Relaxed structures: Fm-3m Al(111) on P-3m1 Sc2C(0001)

4 cells of Al(111) on 3 of Sc2C(0001), with [1-10] along [1-100]; the film is strained by +2.3% and +2.3% in the plane and −1.7% along its normal. The learned potential PET-MAD placed the film on the substrate, for up to three pairs of terminations. DFT then relaxed up to 6 Å on each side of the interface, with the rest of the substrate held and the rest of the film rigid, and the same atoms of each slab alone.

The interface (Al24C9Sc18), relaxed in r2SCAN+rVV10:
51
Lattice="0 5.7543 0 -4.9833 -2.8771 0 0 0 40.32" pbc="T T F"
Sc -4.968 0.951 6.502
Sc -1.646 0.951 6.502
Sc -3.307 3.828 6.502
C -3.309 -0.007 7.666
C -4.97 2.87 7.666
C -1.648 2.87 7.666
Sc -4.968 -0.966 8.935
Sc -3.306 1.912 8.935
Sc -1.645 4.789 8.935
Sc -3.322 -1.918 11.956
Sc -1.661 0.959 11.956
Sc 0 3.836 11.956
C -3.322 0 13.191
C 0 0 13.191
C -1.661 2.877 13.191
Sc -1.661 -0.959 14.426
Sc -3.322 1.918 14.426
Sc 0 1.918 14.426
Sc -3.37 -1.878 17.605
Sc -1.693 1.025 17.606
Sc -0.062 3.901 17.607
C -3.371 0.059 18.774
C -0.049 0.06 18.831
C -1.712 2.937 18.828
Sc -1.751 -0.877 20.048
Sc -3.369 1.928 20.045
Sc -0.007 2 20.042
Al -3.37 0.049 22.525
Al -1.036 1.351 22.617
Al -3.358 3.128 22.629
Al -0.685 4.264 22.626
Al -2.508 -1.38 24.886
Al -0.033 0.038 24.89
Al -2.545 1.483 24.88
Al -0.025 2.892 24.878
Al -4.184 -1.396 27.178
Al -1.692 0.042 27.178
Al -4.184 1.481 27.178
Al -1.692 2.919 27.178
Al -3.353 0.042 29.437
Al -0.862 1.481 29.437
Al -3.353 2.919 29.437
Al -0.862 4.358 29.437
Al -2.521 -1.397 31.692
Al -0.03 0.041 31.692
Al -2.521 1.48 31.692
Al -0.03 2.918 31.692
Al -4.187 -1.392 33.979
Al -1.695 0.046 33.979
Al -4.187 1.485 33.979
Al -1.695 2.923 33.979

The strained slab of Fm-3m Al(111) alone (Al24), relaxed in r2SCAN+rVV10:
24
Lattice="0 5.7543 0 -4.9833 -2.8771 0 0 0 25.6" pbc="T T F"
Al -3.346 0.05 7.092
Al -0.854 1.489 7.092
Al -3.346 2.927 7.092
Al -0.854 4.366 7.092
Al -2.52 -1.395 9.387
Al -0.028 0.044 9.387
Al -2.52 1.482 9.387
Al -0.028 2.921 9.387
Al -4.183 -1.394 11.67
Al -1.691 0.045 11.67
Al -4.183 1.483 11.67
Al -1.691 2.922 11.67
Al -3.352 0.045 13.929
Al -0.861 1.483 13.929
Al -3.352 2.922 13.929
Al -0.861 4.361 13.929
Al -2.52 -1.395 16.184
Al -0.029 0.044 16.184
Al -2.52 1.482 16.184
Al -0.029 2.921 16.184
Al -4.186 -1.39 18.471
Al -1.694 0.049 18.471
Al -4.186 1.487 18.471
Al -1.694 2.926 18.471
